Relaxed structures from a DFT study of Al(CH3)ClF adsorbed on Al-terminated Al3Ta(110)

They can include metastable forms and reference structures, such as a clean host or a free molecule. Learned potentials proposed many of the starting structures, and made any amorphous part.

A slab (Al67CClFH3Ta18), relaxed in rev-vdW-DF2 with the first 48 atoms held:
91
Lattice="10.8783 0 0 -2.7196 12.8247 0 0 0 25" pbc="T T F"
Al 1.36 2.138 6
Al 4.079 2.138 6
Al 6.799 2.138 6
Al 9.518 2.138 6
Al -1.36 6.412 6
Al 1.36 6.412 6
Al 4.079 6.412 6
Al 6.799 6.412 6
Al -1.36 10.687 6
Al 1.36 10.687 6
Al 4.079 10.687 6
Al 6.799 10.687 6
Al 0 0 7.36
Ta 2.72 0 7.36
Al 5.439 0 7.36
Ta 8.159 0 7.36
Ta 0 4.275 7.36
Al 2.72 4.275 7.36
Ta 5.439 4.275 7.36
Al 8.159 4.275 7.36
Al 0 8.55 7.36
Ta 2.72 8.55 7.36
Al 5.439 8.55 7.36
Ta 8.159 8.55 7.36
Al 1.36 2.138 8.72
Al 4.079 2.138 8.72
Al 6.799 2.138 8.72
Al 9.518 2.138 8.72
Al -1.36 6.412 8.72
Al 1.36 6.412 8.72
Al 4.079 6.412 8.72
Al 6.799 6.412 8.72
Al -1.36 10.687 8.72
Al 1.36 10.687 8.72
Al 4.079 10.687 8.72
Al 6.799 10.687 8.72
Ta 0 0 10.079
Al 2.72 0 10.079
Ta 5.439 0 10.079
Al 8.159 0 10.079
Al 0 4.275 10.079
Ta 2.72 4.275 10.079
Al 5.439 4.275 10.079
Ta 8.159 4.275 10.079
Ta 0 8.55 10.079
Al 2.72 8.55 10.079
Ta 5.439 8.55 10.079
Al 8.159 8.55 10.079
Al 1.355 2.141 11.403
Al 4.077 2.14 11.41
Al 6.8 2.136 11.377
Al 9.517 2.135 11.44
Al -1.358 6.41 11.418
Al 1.361 6.409 11.413
Al 4.08 6.414 11.412
Al 6.8 6.417 11.418
Al -1.364 10.684 11.399
Al 1.357 10.683 11.41
Al 4.08 10.689 11.39
Al 6.799 10.69 11.431
Ta 8.139 0.001 12.824
Ta 0.006 4.261 12.798
Ta 5.441 4.279 12.786
Ta 2.721 8.545 12.788
Ta 8.166 8.566 12.79
Ta -0.009 12.822 12.778
Al 10.87 0 12.985
Al 2.726 4.282 12.998
Al 8.167 4.266 13.036
Al 0.006 8.537 12.999
Al 5.448 8.566 13.033
Al 2.689 12.822 12.965
Al 1.392 2.147 14.026
Al 4.069 2.138 14.047
Al 6.751 2.148 13.965
Al -1.332 10.675 14.018
Al 4.042 10.682 13.993
Al 1.355 6.402 14.052
Al 4.084 6.416 14.052
Al 6.807 6.423 14.058
Al 9.516 6.416 14.058
Al 1.353 10.685 14.05
Al 9.567 2.156 14.164
Al 6.827 10.676 14.154
Al 8.208 0.118 15.631
F 9.384 1.543 15.93
Cl 6.818 11.183 16.482
C 6.839 0.311 17.032
H 6.34 1.294 16.998
H 3.332 12.369 16.955
H 7.304 0.215 18.027

A slab (Al67CClFH3Ta18), relaxed in rev-vdW-DF2 with the first 48 atoms held:
91
Lattice="10.8783 0 0 -2.7196 12.8247 0 0 0 25" pbc="T T F"
Al 1.36 2.138 6
Al 4.079 2.138 6
Al 6.799 2.138 6
Al 9.518 2.138 6
Al -1.36 6.412 6
Al 1.36 6.412 6
Al 4.079 6.412 6
Al 6.799 6.412 6
Al -1.36 10.687 6
Al 1.36 10.687 6
Al 4.079 10.687 6
Al 6.799 10.687 6
Al 0 0 7.36
Ta 2.72 0 7.36
Al 5.439 0 7.36
Ta 8.159 0 7.36
Ta 0 4.275 7.36
Al 2.72 4.275 7.36
Ta 5.439 4.275 7.36
Al 8.159 4.275 7.36
Al 0 8.55 7.36
Ta 2.72 8.55 7.36
Al 5.439 8.55 7.36
Ta 8.159 8.55 7.36
Al 1.36 2.138 8.72
Al 4.079 2.138 8.72
Al 6.799 2.138 8.72
Al 9.518 2.138 8.72
Al -1.36 6.412 8.72
Al 1.36 6.412 8.72
Al 4.079 6.412 8.72
Al 6.799 6.412 8.72
Al -1.36 10.687 8.72
Al 1.36 10.687 8.72
Al 4.079 10.687 8.72
Al 6.799 10.687 8.72
Ta 0 0 10.079
Al 2.72 0 10.079
Ta 5.439 0 10.079
Al 8.159 0 10.079
Al 0 4.275 10.079
Ta 2.72 4.275 10.079
Al 5.439 4.275 10.079
Ta 8.159 4.275 10.079
Ta 0 8.55 10.079
Al 2.72 8.55 10.079
Ta 5.439 8.55 10.079
Al 8.159 8.55 10.079
Al 1.357 2.141 11.398
Al 4.077 2.141 11.412
Al 6.799 2.135 11.389
Al 9.518 2.135 11.432
Al -1.359 6.41 11.417
Al 1.361 6.409 11.412
Al 4.081 6.414 11.412
Al 6.8 6.417 11.42
Al -1.365 10.684 11.404
Al 1.356 10.684 11.408
Al 4.081 10.689 11.378
Al 6.798 10.691 11.44
Ta 2.711 0.001 12.778
Ta 8.139 0 12.824
Ta 0.008 4.261 12.788
Ta 5.442 4.278 12.789
Ta 2.721 8.545 12.784
Ta 8.163 8.564 12.8
Al 5.409 0.003 12.965
Al 10.87 0.002 12.985
Al 2.727 4.284 12.997
Al 8.167 4.264 13.036
Al 0.005 8.537 13.001
Al 5.448 8.564 13.032
Al 6.763 2.142 13.993
Al 1.387 2.151 14.017
Al -1.327 10.678 14.026
Al 1.348 10.686 14.044
Al 4.028 10.676 13.966
Al 4.072 2.138 14.052
Al -1.359 6.41 14.058
Al 1.354 6.399 14.051
Al 4.082 6.416 14.051
Al 6.806 6.419 14.059
Al 9.55 2.153 14.154
Al 6.844 10.672 14.165
Al 5.491 12.717 15.63
F 6.654 11.28 15.932
Cl 9.561 1.638 16.479
H 3.461 11.703 16.912
C 4.129 12.57 17.042
H 6.211 0.643 17.088
H 4.622 12.463 18.022

A slab (Al67CClFH3Ta18), relaxed in rev-vdW-DF2 with the first 48 atoms held:
91
Lattice="10.8783 0 0 -2.7196 12.8247 0 0 0 25" pbc="T T F"
Al 1.36 2.138 6
Al 4.079 2.138 6
Al 6.799 2.138 6
Al 9.518 2.138 6
Al -1.36 6.412 6
Al 1.36 6.412 6
Al 4.079 6.412 6
Al 6.799 6.412 6
Al -1.36 10.687 6
Al 1.36 10.687 6
Al 4.079 10.687 6
Al 6.799 10.687 6
Al 0 0 7.36
Ta 2.72 0 7.36
Al 5.439 0 7.36
Ta 8.159 0 7.36
Ta 0 4.275 7.36
Al 2.72 4.275 7.36
Ta 5.439 4.275 7.36
Al 8.159 4.275 7.36
Al 0 8.55 7.36
Ta 2.72 8.55 7.36
Al 5.439 8.55 7.36
Ta 8.159 8.55 7.36
Al 1.36 2.138 8.72
Al 4.079 2.138 8.72
Al 6.799 2.138 8.72
Al 9.518 2.138 8.72
Al -1.36 6.412 8.72
Al 1.36 6.412 8.72
Al 4.079 6.412 8.72
Al 6.799 6.412 8.72
Al -1.36 10.687 8.72
Al 1.36 10.687 8.72
Al 4.079 10.687 8.72
Al 6.799 10.687 8.72
Ta 0 0 10.079
Al 2.72 0 10.079
Ta 5.439 0 10.079
Al 8.159 0 10.079
Al 0 4.275 10.079
Ta 2.72 4.275 10.079
Al 5.439 4.275 10.079
Ta 8.159 4.275 10.079
Ta 0 8.55 10.079
Al 2.72 8.55 10.079
Ta 5.439 8.55 10.079
Al 8.159 8.55 10.079
Al 1.361 2.139 11.415
Al 4.077 2.141 11.418
Al 6.8 2.135 11.412
Al 9.518 2.132 11.411
Al -1.36 6.408 11.394
Al 1.362 6.417 11.424
Al 4.078 6.417 11.419
Al 6.797 6.409 11.392
Al -1.359 10.69 11.416
Al 1.358 10.685 11.397
Al 4.08 10.684 11.403
Al 6.799 10.69 11.416
Ta 2.718 0.004 12.793
Ta 8.16 0.001 12.79
Ta -0.007 4.283 12.787
Ta 5.443 4.289 12.78
Ta 2.718 8.537 12.845
Ta 8.159 8.549 12.778
Al -0.001 0.001 13.012
Al 5.44 0.015 13.023
Al 2.722 4.313 13.038
Al 8.155 4.253 12.98
Al -0.012 8.53 12.977
Al 5.45 8.532 12.98
Al 6.827 6.395 14.008
Al 9.474 6.391 14.011
Al 1.342 10.705 14.009
Al 4.101 10.699 14.021
Al 1.36 2.149 14.053
Al 6.793 2.149 14.053
Al 9.519 2.144 14.05
Al 4.082 2.153 14.056
Al 1.278 6.375 14.122
Al 4.144 6.403 14.125
Al -1.369 10.685 14.054
Al 6.804 10.683 14.057
Al 2.56 8.327 15.661
F 1.332 6.937 15.897
Cl 4.264 6.891 16.452
H 1.363 10.183 17.034
C 2.262 9.556 17.165
H 3.116 10.24 17.304
H 2.133 8.987 18.1

A slab (Al67CClFH3Ta18), relaxed in rev-vdW-DF2 with the first 48 atoms held:
91
Lattice="10.8783 0 0 -2.7196 12.8247 0 0 0 25" pbc="T T F"
Al 1.36 2.138 6
Al 4.079 2.138 6
Al 6.799 2.138 6
Al 9.518 2.138 6
Al -1.36 6.412 6
Al 1.36 6.412 6
Al 4.079 6.412 6
Al 6.799 6.412 6
Al -1.36 10.687 6
Al 1.36 10.687 6
Al 4.079 10.687 6
Al 6.799 10.687 6
Al 0 0 7.36
Ta 2.72 0 7.36
Al 5.439 0 7.36
Ta 8.159 0 7.36
Ta 0 4.275 7.36
Al 2.72 4.275 7.36
Ta 5.439 4.275 7.36
Al 8.159 4.275 7.36
Al 0 8.55 7.36
Ta 2.72 8.55 7.36
Al 5.439 8.55 7.36
Ta 8.159 8.55 7.36
Al 1.36 2.138 8.72
Al 4.079 2.138 8.72
Al 6.799 2.138 8.72
Al 9.518 2.138 8.72
Al -1.36 6.412 8.72
Al 1.36 6.412 8.72
Al 4.079 6.412 8.72
Al 6.799 6.412 8.72
Al -1.36 10.687 8.72
Al 1.36 10.687 8.72
Al 4.079 10.687 8.72
Al 6.799 10.687 8.72
Ta 0 0 10.079
Al 2.72 0 10.079
Ta 5.439 0 10.079
Al 8.159 0 10.079
Al 0 4.275 10.079
Ta 2.72 4.275 10.079
Al 5.439 4.275 10.079
Ta 8.159 4.275 10.079
Ta 0 8.55 10.079
Al 2.72 8.55 10.079
Ta 5.439 8.55 10.079
Al 8.159 8.55 10.079
Al 1.359 2.134 11.415
Al 4.078 2.14 11.397
Al 6.8 2.141 11.403
Al 9.517 2.135 11.417
Al -1.361 6.416 11.39
Al 1.361 6.416 11.395
Al 4.081 6.407 11.423
Al 6.796 6.408 11.42
Al -1.36 10.692 11.411
Al 1.358 10.691 11.412
Al 4.082 10.684 11.418
Al 6.797 10.686 11.415
Ta 2.718 -0.001 12.788
Ta -0.002 4.276 12.778
Ta 5.438 4.288 12.845
Ta 2.713 8.538 12.786
Ta 8.164 8.54 12.78
Ta 5.439 12.82 12.793
Al 2.707 4.295 12.979
Al 8.169 4.292 12.979
Al 5.44 8.512 13.037
Al -0.002 8.572 12.981
Al 2.721 12.811 13.022
Al 8.158 12.822 13.013
Al 4.059 2.119 14.01
Al 6.819 2.126 14.021
Al -1.332 6.432 14.007
Al 1.315 6.432 14.013
Al 1.352 2.14 14.053
Al 9.525 2.141 14.058
Al 3.998 6.449 14.122
Al 6.865 6.424 14.124
Al -1.365 10.678 14.05
Al 1.361 10.679 14.053
Al 4.078 10.673 14.056
Al 6.8 10.673 14.053
Al 5.279 4.499 15.661
F 4.055 5.893 15.898
Cl 6.988 5.928 16.451
H 4.068 2.655 17.037
C 4.972 3.274 17.167
H 5.82 2.582 17.307
H 4.849 3.845 18.101

A slab (Al67CClFH3Ta18), relaxed in rev-vdW-DF2 with the first 48 atoms held:
91
Lattice="10.8783 0 0 -2.7196 12.8247 0 0 0 25" pbc="T T F"
Al 1.36 2.138 6
Al 4.079 2.138 6
Al 6.799 2.138 6
Al 9.518 2.138 6
Al -1.36 6.412 6
Al 1.36 6.412 6
Al 4.079 6.412 6
Al 6.799 6.412 6
Al -1.36 10.687 6
Al 1.36 10.687 6
Al 4.079 10.687 6
Al 6.799 10.687 6
Al 0 0 7.36
Ta 2.72 0 7.36
Al 5.439 0 7.36
Ta 8.159 0 7.36
Ta 0 4.275 7.36
Al 2.72 4.275 7.36
Ta 5.439 4.275 7.36
Al 8.159 4.275 7.36
Al 0 8.55 7.36
Ta 2.72 8.55 7.36
Al 5.439 8.55 7.36
Ta 8.159 8.55 7.36
Al 1.36 2.138 8.72
Al 4.079 2.138 8.72
Al 6.799 2.138 8.72
Al 9.518 2.138 8.72
Al -1.36 6.412 8.72
Al 1.36 6.412 8.72
Al 4.079 6.412 8.72
Al 6.799 6.412 8.72
Al -1.36 10.687 8.72
Al 1.36 10.687 8.72
Al 4.079 10.687 8.72
Al 6.799 10.687 8.72
Ta 0 0 10.079
Al 2.72 0 10.079
Ta 5.439 0 10.079
Al 8.159 0 10.079
Al 0 4.275 10.079
Ta 2.72 4.275 10.079
Al 5.439 4.275 10.079
Ta 8.159 4.275 10.079
Ta 0 8.55 10.079
Al 2.72 8.55 10.079
Ta 5.439 8.55 10.079
Al 8.159 8.55 10.079
Al 1.36 2.14 11.431
Al 4.075 2.134 11.399
Al 6.796 2.133 11.41
Al 9.52 2.139 11.39
Al -1.359 6.411 11.377
Al 1.358 6.41 11.44
Al 4.075 6.415 11.403
Al 6.796 6.415 11.41
Al -1.359 10.692 11.418
Al 1.361 10.684 11.418
Al 4.081 10.684 11.413
Al 6.8 10.689 11.412
Ta 2.727 0.016 12.79
Ta -0.02 4.276 12.824
Ta 5.43 4.272 12.778
Ta 2.725 8.536 12.798
Ta 8.161 8.554 12.786
Ta 5.441 12.82 12.788
Al 0.009 0.016 13.033
Al 2.712 4.275 12.985
Al 8.128 4.272 12.965
Al 0.008 8.541 13.036
Al 5.446 8.557 12.998
Al 2.726 12.812 12.999
Al 4.108 2.126 14.017
Al 9.481 2.132 13.993
Al 4.111 6.422 14.026
Al 6.788 6.412 14.046
Al 9.47 6.423 13.965
Al 6.792 2.136 14.05
Al -1.352 10.697 14.058
Al 1.357 10.691 14.058
Al 4.074 10.677 14.052
Al 6.804 10.691 14.052
Al 1.389 2.126 14.154
Al 1.407 6.431 14.165
Al 0.052 4.387 15.63
F 1.219 5.82 15.931
Cl 1.396 2.636 16.479
H 8.949 5.455 16.94
C 9.57 4.55 17.043
H 8.886 3.686 17.057
H -0.815 4.599 18.028
